Relaxed point defects in In2O3 (R-3)

Each is one defect in a periodic cell, named by the atoms that it adds and removes. Nearby atoms may have rearranged, and its site needn't be the most stable one. Unless it was free, the lattice is the bulk crystal's, which may come from another functional.

O in place of one In atom (In31O49, charge -2, atomic moments summing to 0.9 μB), loosely relaxed in r2SCAN:
80
Lattice="0 0 -10.8801 -9.1504 5.283 -3.6267 9.1504 5.283 -3.6267" pbc="T T T"
O 0.626 9.07 -16.744
In -1.414 8.768 -15.877
O 2.691 8.108 -15.235
O -5.375 4.348 -13.783
O 3.82 4.371 -13.768
O -1.044 8.917 -13.74
O 7.382 5.181 -13.373
O 0.647 3.792 -13.169
O -1.626 5.493 -13.183
In -3.75 5.828 -13.141
In 5.47 5.884 -13.137
O 0.975 6.564 -13.112
In 2.356 8.232 -13.142
In -4.598 2.664 -12.686
In 4.566 2.661 -12.689
In 0.054 10.458 -12.658
In -1.407 3.54 -12.256
O 3.563 6.622 -12.271
In 2.256 4.945 -12.249
In -6.924 4.981 -12.245
O -5.508 6.625 -12.217
In -0.831 7.331 -12.195
O -2.933 7.726 -12.248
O 2.694 2.824 -11.636
O 5.658 4.144 -11.578
O -3.529 4.194 -11.647
O 0.831 8.822 -11.583
In -4.544 7.941 -10.873
In -0.028 0.143 -10.796
O -1.109 4.024 -10.301
O 1.892 5.125 -10.178
O -7.276 5.107 -10.135
O -0.746 7.013 -10.113
O 1.124 1.26 -9.505
In 2.313 2.954 -9.511
In -3.09 4.374 -9.528
In 6.024 4.443 -9.536
O -3.9 6.421 -9.482
O 2.977 8.133 -9.472
In 0.845 8.466 -9.47
O 5.195 6.451 -9.442
In 0.015 5.213 -9.04
O -3.074 2.451 -8.709
O 4.014 4.126 -8.693
O -0.961 9.308 -8.664
O -5.23 4.161 -8.634
In -5.942 6.143 -8.639
In 3.133 6.091 -8.617
In -2.287 7.599 -8.607
O -1.83 5.465 -7.965
O 7.346 5.546 -8.034
O 1.083 6.84 -7.995
O 1.187 3.86 -7.894
In -4.566 2.641 -7.267
O -1.108 0.807 -7.163
O -1.016 2.092 -6.703
O -5.713 6.423 -6.543
O 3.489 6.404 -6.534
O -2.76 7.666 -6.531
In 0.922 3.252 -5.953
O 5.588 3.961 -5.873
In -2.264 5.607 -5.909
In 6.931 5.617 -5.88
In 1.412 7.091 -5.919
O 3.039 2.861 -5.786
O -3.628 3.967 -5.832
O -0.634 6.761 -5.061
O -0.956 3.962 -5.045
In -5.462 4.773 -4.98
In 3.773 4.788 -4.967
O -7.571 5.113 -5.029
O 1.643 5.123 -4.999
In -2.427 2.384 -4.918
O 1.021 1.564 -4.471
O -3.833 6.224 -4.354
O 5.34 6.248 -4.394
In 0.007 5.297 -3.651
O -2.72 2.477 -2.866
In 1.392 1.79 -2.319
O -0.621 1.536 -1.444

In in place of one O atom (In33O47, charge +3), loosely relaxed in r2SCAN:
80
Lattice="0 0 -10.8801 -9.1504 5.283 -3.6267 9.1504 5.283 -3.6267" pbc="T T T"
O 0.612 9.045 -16.598
In -1.414 8.659 -15.815
O 2.704 8.119 -15.208
O -5.401 4.372 -13.753
O 3.762 4.361 -13.758
O -1.104 9.099 -13.719
O -1.639 5.533 -13.282
In -3.78 5.846 -13.171
In 5.351 5.775 -13.168
O 0.594 3.767 -13.116
O 0.995 6.53 -13.126
In 2.35 8.221 -13.141
O 7.574 5.497 -13.004
In -4.601 2.68 -12.631
In 0.061 10.48 -12.47
In -1.454 3.636 -12.35
In -6.89 4.979 -12.155
In 2.229 4.966 -12.191
O 3.625 6.642 -12.223
O -5.554 6.669 -12.218
In -0.818 7.299 -12.209
O -2.938 7.667 -12.208
O -0.691 1.598 -11.876
O 2.718 2.866 -11.613
O -3.517 4.242 -11.631
O 5.719 4.199 -11.572
O 0.834 8.755 -11.605
In -4.548 7.919 -10.818
O -1.12 4.122 -10.332
O -7.307 5.124 -10.069
O 1.885 5.098 -10.072
O -0.759 7.013 -10.103
O 1.122 1.235 -9.656
O 5.455 6.429 -9.669
In -0.696 2.277 -9.599
In 2.421 2.978 -9.518
In -3.168 4.525 -9.545
In 0.873 8.397 -9.536
In 5.967 4.318 -9.411
O -3.956 6.474 -9.399
O 3.024 8.099 -9.45
In 0.021 5.333 -8.967
O -2.796 2.437 -8.68
O -5.157 4.135 -8.687
O -0.967 9.292 -8.66
O 3.99 4.186 -8.584
In -5.978 6.154 -8.582
In 3.182 6.16 -8.583
In -2.317 7.617 -8.578
O 0.649 3.412 -8.091
O -1.87 5.473 -7.969
O 7.303 5.534 -7.898
O 1.118 6.847 -7.946
In -1.644 1.093 -7.285
In -4.563 2.712 -7.263
In 0.109 10.356 -7.242
O -5.704 6.411 -6.506
O 3.536 6.428 -6.507
O -2.699 7.768 -6.491
In 0.911 3.196 -5.974
O 2.971 2.845 -5.851
In -2.267 5.598 -5.897
In 1.446 7.078 -5.867
O -3.609 3.928 -5.788
O 5.571 3.958 -5.817
In 6.908 5.632 -5.764
O -0.943 3.852 -5.128
O -7.576 5.065 -5.132
O 1.624 5.071 -5.094
O -0.618 6.7 -5.057
In -5.442 4.782 -4.961
In 3.747 4.762 -4.978
In -2.423 2.389 -4.772
O 1.023 1.588 -4.371
O -3.823 6.242 -4.375
O 5.344 6.242 -4.317
In 0.051 5.233 -3.683
O -2.702 2.453 -2.76
In 1.404 1.811 -2.225
In 4.569 2.659 -1.826

In in place of one O atom (In33O47, charge +5), loosely relaxed in r2SCAN:
80
Lattice="0 0 -10.8801 -9.1504 5.283 -3.6267 9.1504 5.283 -3.6267" pbc="T T T"
O 0.674 9.064 -16.703
In -1.368 8.757 -15.838
O 2.666 8.006 -15.226
In 0.01 5.243 -14.426
O -5.357 4.329 -13.805
O 3.827 4.346 -13.844
O -1.103 9.012 -13.786
O 7.622 5.517 -13.162
O -1.664 5.55 -13.158
In 5.482 5.84 -13.228
In -3.817 5.891 -13.248
In 2.308 8.213 -13.156
O 1.02 6.372 -12.968
O 0.26 3.296 -12.942
In -0.03 10.517 -12.729
O -2.969 7.736 -12.404
In -1.753 3.643 -12.339
O 3.697 6.701 -12.32
In -6.819 4.846 -12.223
In 2.531 5.049 -12.225
In -0.854 7.385 -12.243
O -5.539 6.563 -12.148
O 2.702 2.891 -11.845
O 5.672 4.227 -11.702
O 0.763 8.806 -11.68
O -3.634 4.232 -11.612
In 0.86 3.112 -10.903
In -4.303 7.891 -10.859
O -1.047 3.707 -10.291
O -7.333 5.066 -10.209
O 1.779 4.896 -10.115
O -0.829 7.058 -10.107
O 0.961 1.484 -9.579
In 5.958 4.453 -9.613
In 0.834 8.502 -9.592
In -3.237 4.437 -9.512
O 5.159 6.446 -9.518
O 2.937 8.186 -9.507
O -3.917 6.432 -9.442
In -0.059 5.387 -8.991
In -5.976 6.121 -8.817
O -2.962 2.478 -8.708
O -5.24 4.128 -8.702
O -0.976 9.458 -8.731
In 3.2 6.224 -8.584
In -0.947 2.05 -8.486
In 2.375 2.965 -8.498
O 4.026 4.216 -8.514
In -2.291 7.591 -8.531
O -1.904 5.417 -7.982
O 7.235 5.419 -8.008
O 1.109 6.86 -8.007
O 0.515 3.626 -7.876
In -4.557 2.703 -7.265
In 0.068 10.447 -7.21
O -5.53 6.366 -6.677
O 3.441 6.356 -6.486
O -2.57 7.747 -6.487
O -0.847 1.682 -6.448
O 2.859 2.836 -6.232
In 6.74 5.5 -5.981
In -2.218 5.575 -5.857
In 1.379 6.997 -5.873
In 0.708 3.167 -5.789
O -3.577 3.914 -5.827
O 5.515 3.841 -5.708
In -4.484 7.939 -5.555
In 4.509 7.882 -5.421
O -7.604 5.243 -5.072
In -2.381 2.281 -4.957
In 3.677 4.708 -5.033
In -5.405 4.768 -5.022
O -0.579 6.732 -4.98
O -1.041 3.956 -4.86
O 1.579 4.97 -4.942
O 1.144 1.495 -4.497
O -3.84 6.242 -4.431
O 5.385 6.206 -4.406
O -2.677 2.329 -2.815
In 1.682 1.752 -2.556

In in place of one O atom (In33O47, charge -1), loosely relaxed in r2SCAN:
80
Lattice="0 0 -10.8801 -9.1504 5.283 -3.6267 9.1504 5.283 -3.6267" pbc="T T T"
O 0.617 9.054 -16.59
In -1.451 8.773 -15.858
O 2.699 8.145 -15.197
In 0.014 5.348 -14.506
O -5.424 4.385 -13.763
O 3.765 4.355 -13.733
O -1.09 9.104 -13.741
O 7.369 5.159 -13.596
O -1.662 5.581 -13.229
O 0.588 3.797 -13.116
In 5.336 5.78 -13.132
In -3.804 5.887 -13.148
O 0.965 6.573 -13.07
In 2.327 8.256 -13.124
In -4.612 2.702 -12.67
In 4.581 2.652 -12.689
In -1.464 3.654 -12.389
In -6.917 5.005 -12.163
In 2.205 4.962 -12.174
O 3.545 6.627 -12.211
O -5.565 6.668 -12.16
In -0.862 7.379 -12.212
O -2.965 7.738 -12.234
O -3.531 4.263 -11.657
O 2.725 2.875 -11.594
O 5.684 4.19 -11.592
O 0.791 8.807 -11.62
O -1.123 3.971 -10.335
O 1.854 5.067 -10.055
O -7.325 5.178 -10.071
O -0.751 6.897 -10.137
O 1.177 1.188 -9.806
In -0.947 1.955 -9.832
In -3.202 4.463 -9.553
In 0.886 8.301 -9.594
In 2.365 2.951 -9.475
In 5.997 4.423 -9.481
O 5.248 6.424 -9.488
O 2.999 8.077 -9.457
O -3.932 6.449 -9.446
In 0.006 5.201 -8.949
O -3.056 2.432 -8.795
In -9.138 5.276 -8.83
O -0.919 9.2 -8.792
O 3.981 4.144 -8.603
O -5.219 4.155 -8.625
In 3.194 6.126 -8.576
In -2.29 7.562 -8.585
In -5.957 6.159 -8.549
O -1.875 5.389 -7.968
O 1.077 6.802 -7.935
O 0.888 3.528 -7.827
O 7.251 5.438 -7.842
In -0.895 1.763 -7.301
In -4.552 2.647 -7.253
In 0.162 10.225 -7.339
In 4.612 2.687 -7.179
O -5.652 6.406 -6.473
O 3.509 6.422 -6.499
O -2.72 7.671 -6.51
In -2.258 5.595 -5.877
In 1.434 7.086 -5.863
O -3.586 3.913 -5.804
O 3.056 2.886 -5.729
In 1.015 3.287 -5.713
O 5.587 3.946 -5.748
In 6.908 5.611 -5.729
O -7.545 5.02 -5.197
O -0.93 3.962 -5.025
In -5.419 4.748 -4.981
O -0.631 6.776 -5.043
In 3.792 4.81 -4.926
O 1.675 5.159 -4.935
In -2.37 2.311 -4.835
O 1.104 1.589 -4.264
O -3.817 6.232 -4.347
O 5.307 6.306 -4.328
O -2.702 2.474 -2.804
In 1.426 1.811 -2.16
O -0.669 1.554 -1.135

In in place of one O atom (In33O47, charge -3), loosely relaxed in r2SCAN:
80
Lattice="0 0 -10.8801 -9.1504 5.283 -3.6267 9.1504 5.283 -3.6267" pbc="T T T"
O 0.621 9.097 -16.592
In -4.547 7.913 -16.3
In -1.424 8.776 -15.819
O 2.694 8.116 -15.225
O 3.77 4.32 -13.755
O -5.409 4.381 -13.753
O -1.092 8.951 -13.712
O 7.409 5.273 -13.459
O -1.635 5.525 -13.181
In 5.337 5.752 -13.158
O 0.968 6.557 -13.171
O 0.605 3.763 -13.135
In -3.776 5.865 -13.133
In 2.323 8.251 -13.15
In -4.626 2.679 -12.671
In -1.441 3.58 -12.365
In -0.013 10.488 -12.394
In 2.208 4.968 -12.278
O 3.558 6.629 -12.292
In -6.92 5.022 -12.164
O -5.569 6.667 -12.189
In -0.85 7.32 -12.219
O -2.967 7.684 -12.205
O 2.738 2.874 -11.604
O -3.536 4.236 -11.65
O 5.679 4.172 -11.597
O 0.811 8.733 -11.606
In 4.59 7.877 -10.905
O -1.098 3.988 -10.331
O 1.855 5.256 -10.257
O -7.322 5.1 -10.085
O -0.797 6.954 -10.134
O 1.115 1.284 -9.716
In -3.228 4.487 -9.555
In 0.891 8.379 -9.555
In -1.016 2.065 -9.508
In 2.401 2.994 -9.529
In 6.045 4.436 -9.486
O 5.168 6.416 -9.462
O 2.996 8.074 -9.46
O -3.958 6.447 -9.432
O -3.128 2.451 -8.964
In 0.032 5.284 -9.033
O 4.077 4.118 -8.697
O -0.933 9.242 -8.73
O -5.242 4.149 -8.603
In 3.092 6.037 -8.592
In -2.295 7.571 -8.59
In -6.011 6.142 -8.507
O 1.498 4.171 -7.987
O -1.859 5.41 -7.994
O 1.019 6.933 -7.951
O 7.186 5.357 -7.79
In 0.105 10.35 -7.284
In 4.593 2.681 -7.19
In -0.794 1.68 -7
O 3.484 6.407 -6.525
O -2.7 7.697 -6.508
O -5.593 6.378 -6.43
In 1.023 3.33 -6.078
O -3.627 3.909 -5.892
In -2.266 5.579 -5.896
In 1.416 7.095 -5.883
O 3.063 2.854 -5.709
O 5.572 3.92 -5.738
In 6.889 5.602 -5.721
O -7.52 5.021 -5.066
O -0.614 6.779 -5.068
In -5.399 4.709 -4.98
In 3.748 4.783 -4.954
O 1.633 5.122 -5.006
O -1.159 4.019 -4.897
In -2.445 2.293 -4.833
O 5.272 6.251 -4.351
O -3.792 6.208 -4.332
O 1.168 1.297 -4.092
In -0.012 5.274 -3.677
O -2.737 2.444 -2.789
In 1.432 1.78 -2.119
O -0.691 1.548 -1.122

In in place of one O atom (In33O47, charge +4, atomic moments summing to 0.7 μB), loosely relaxed in r2SCAN:
80
Lattice="0 0 -10.8801 -9.1504 5.283 -3.6267 9.1504 5.283 -3.6267" pbc="T T T"
O 0.617 9.05 -16.607
In -1.415 8.665 -15.885
O 2.704 8.13 -15.201
O -1.129 9.524 -13.89
O -5.405 4.381 -13.753
O 3.747 4.363 -13.771
O -1.639 5.499 -13.272
In -3.772 5.832 -13.18
In 5.3 5.793 -13.218
O 0.595 3.772 -13.102
O 7.556 5.5 -13.087
O 0.985 6.525 -13.132
In 2.341 8.221 -13.14
In 4.566 2.674 -12.703
In -4.607 2.687 -12.641
In 0.098 10.485 -12.389
In -1.451 3.605 -12.332
In 2.225 4.962 -12.178
O 3.606 6.647 -12.213
O -5.524 6.675 -12.222
O -2.856 7.685 -12.244
In -6.884 4.984 -12.14
In -0.793 7.152 -12.106
O -0.662 1.587 -11.901
O 2.727 2.872 -11.605
O -3.513 4.238 -11.626
O 5.722 4.255 -11.579
O 0.766 8.694 -11.612
In 7.344 6.201 -11.001
In -4.518 7.91 -10.827
O -1.117 4.1 -10.313
O -7.31 5.131 -10.044
O 1.867 5.084 -10.05
O -0.759 6.971 -10.041
O 5.53 6.441 -9.708
O 1.135 1.227 -9.648
In -0.684 2.265 -9.564
In 2.427 2.97 -9.516
In -3.166 4.518 -9.541
In 0.873 8.373 -9.516
In 5.951 4.319 -9.375
O -3.938 6.473 -9.413
O 3.022 8.076 -9.439
In 0.009 5.297 -8.911
O -2.803 2.416 -8.668
O -5.158 4.136 -8.684
O -0.959 9.284 -8.661
O 3.994 4.19 -8.576
In 3.143 6.149 -8.56
In -5.951 6.168 -8.581
In -2.318 7.617 -8.567
O 0.646 3.374 -8.067
O -1.89 5.457 -7.95
O 7.322 5.566 -7.914
O 1.101 6.832 -7.92
In -4.574 2.72 -7.256
In 0.137 10.362 -7.26
O -5.7 6.423 -6.506
O 3.529 6.43 -6.506
O -2.713 7.769 -6.493
In 0.939 3.206 -5.962
O 2.994 2.848 -5.862
In -2.279 5.601 -5.888
O -3.621 3.93 -5.773
O 5.591 3.961 -5.845
In 6.925 5.634 -5.763
In 1.445 7.084 -5.846
O -0.938 3.844 -5.154
O -7.57 5.055 -5.167
O 1.625 5.076 -5.088
In -5.446 4.792 -4.958
In 3.755 4.759 -5
O -0.633 6.71 -5.026
In -2.425 2.415 -4.765
O 1.034 1.615 -4.37
O -3.822 6.259 -4.372
O 5.337 6.244 -4.347
In 0.048 5.214 -3.684
O -2.702 2.45 -2.757
In 1.412 1.822 -2.218

In in place of one O atom (In33O47, charge -2, atomic moments summing to 0.7 μB), loosely relaxed in r2SCAN:
80
Lattice="0 0 -10.8801 -9.1504 5.283 -3.6267 9.1504 5.283 -3.6267" pbc="T T T"
O 0.618 9.064 -16.596
In -1.446 8.772 -15.841
O 2.69 8.138 -15.209
O -5.417 4.379 -13.765
O 3.767 4.353 -13.75
O -1.066 9.066 -13.72
O 7.392 5.2 -13.535
O -1.646 5.546 -13.217
In 5.362 5.792 -13.152
O 0.593 3.796 -13.093
In -3.788 5.872 -13.146
O 0.976 6.569 -13.135
In 2.336 8.264 -13.137
In -4.626 2.696 -12.666
In 4.593 2.653 -12.688
In -1.461 3.616 -12.36
In 0.016 10.541 -12.362
O 3.566 6.644 -12.253
In -6.917 5.017 -12.158
In 2.223 4.987 -12.218
O -5.548 6.666 -12.175
In -0.851 7.358 -12.246
O -2.96 7.727 -12.242
O 2.734 2.889 -11.609
O 5.674 4.186 -11.586
O -3.534 4.253 -11.643
O 0.819 8.774 -11.608
O -1.11 3.985 -10.324
O -0.765 6.93 -10.159
O -7.334 5.147 -10.063
O 1.903 5.177 -10.141
O 1.206 1.208 -9.803
In -0.834 2.048 -9.623
In 0.885 8.335 -9.572
In 2.422 2.993 -9.509
In 6.023 4.446 -9.474
In -3.206 4.46 -9.539
O 2.998 8.108 -9.469
O -3.936 6.445 -9.442
O 5.179 6.433 -9.432
In 0.035 5.267 -9.008
O -3.068 2.448 -8.832
O -0.928 9.207 -8.757
O -5.226 4.167 -8.604
O 4.017 4.151 -8.611
In 3.168 6.131 -8.581
In -2.293 7.562 -8.584
In -5.978 6.164 -8.541
O 1.061 3.71 -8.02
O -1.855 5.411 -7.981
O 1.069 6.858 -7.946
O 7.236 5.399 -7.77
In -4.547 2.635 -7.261
In 0.131 10.283 -7.315
In 4.617 2.683 -7.186
In -1.033 1.503 -7.15
O -5.634 6.405 -6.462
O 3.487 6.42 -6.502
O -2.711 7.678 -6.507
In 0.929 3.197 -5.935
In -2.25 5.585 -5.884
In 1.414 7.077 -5.865
O 3.024 2.856 -5.766
O -3.598 3.918 -5.826
O 5.567 3.927 -5.726
In 6.892 5.608 -5.682
O -7.551 5.035 -5.166
O -0.985 3.96 -5.018
In -5.419 4.748 -4.983
In 3.735 4.777 -4.951
O 1.619 5.088 -5.032
O -0.632 6.773 -5.03
In -2.398 2.305 -4.816
O -3.809 6.227 -4.343
O 5.273 6.28 -4.347
O 1.118 1.545 -4.21
In 0.02 5.281 -3.658
O -2.717 2.472 -2.79
In 1.417 1.815 -2.138
O -0.683 1.567 -1.076
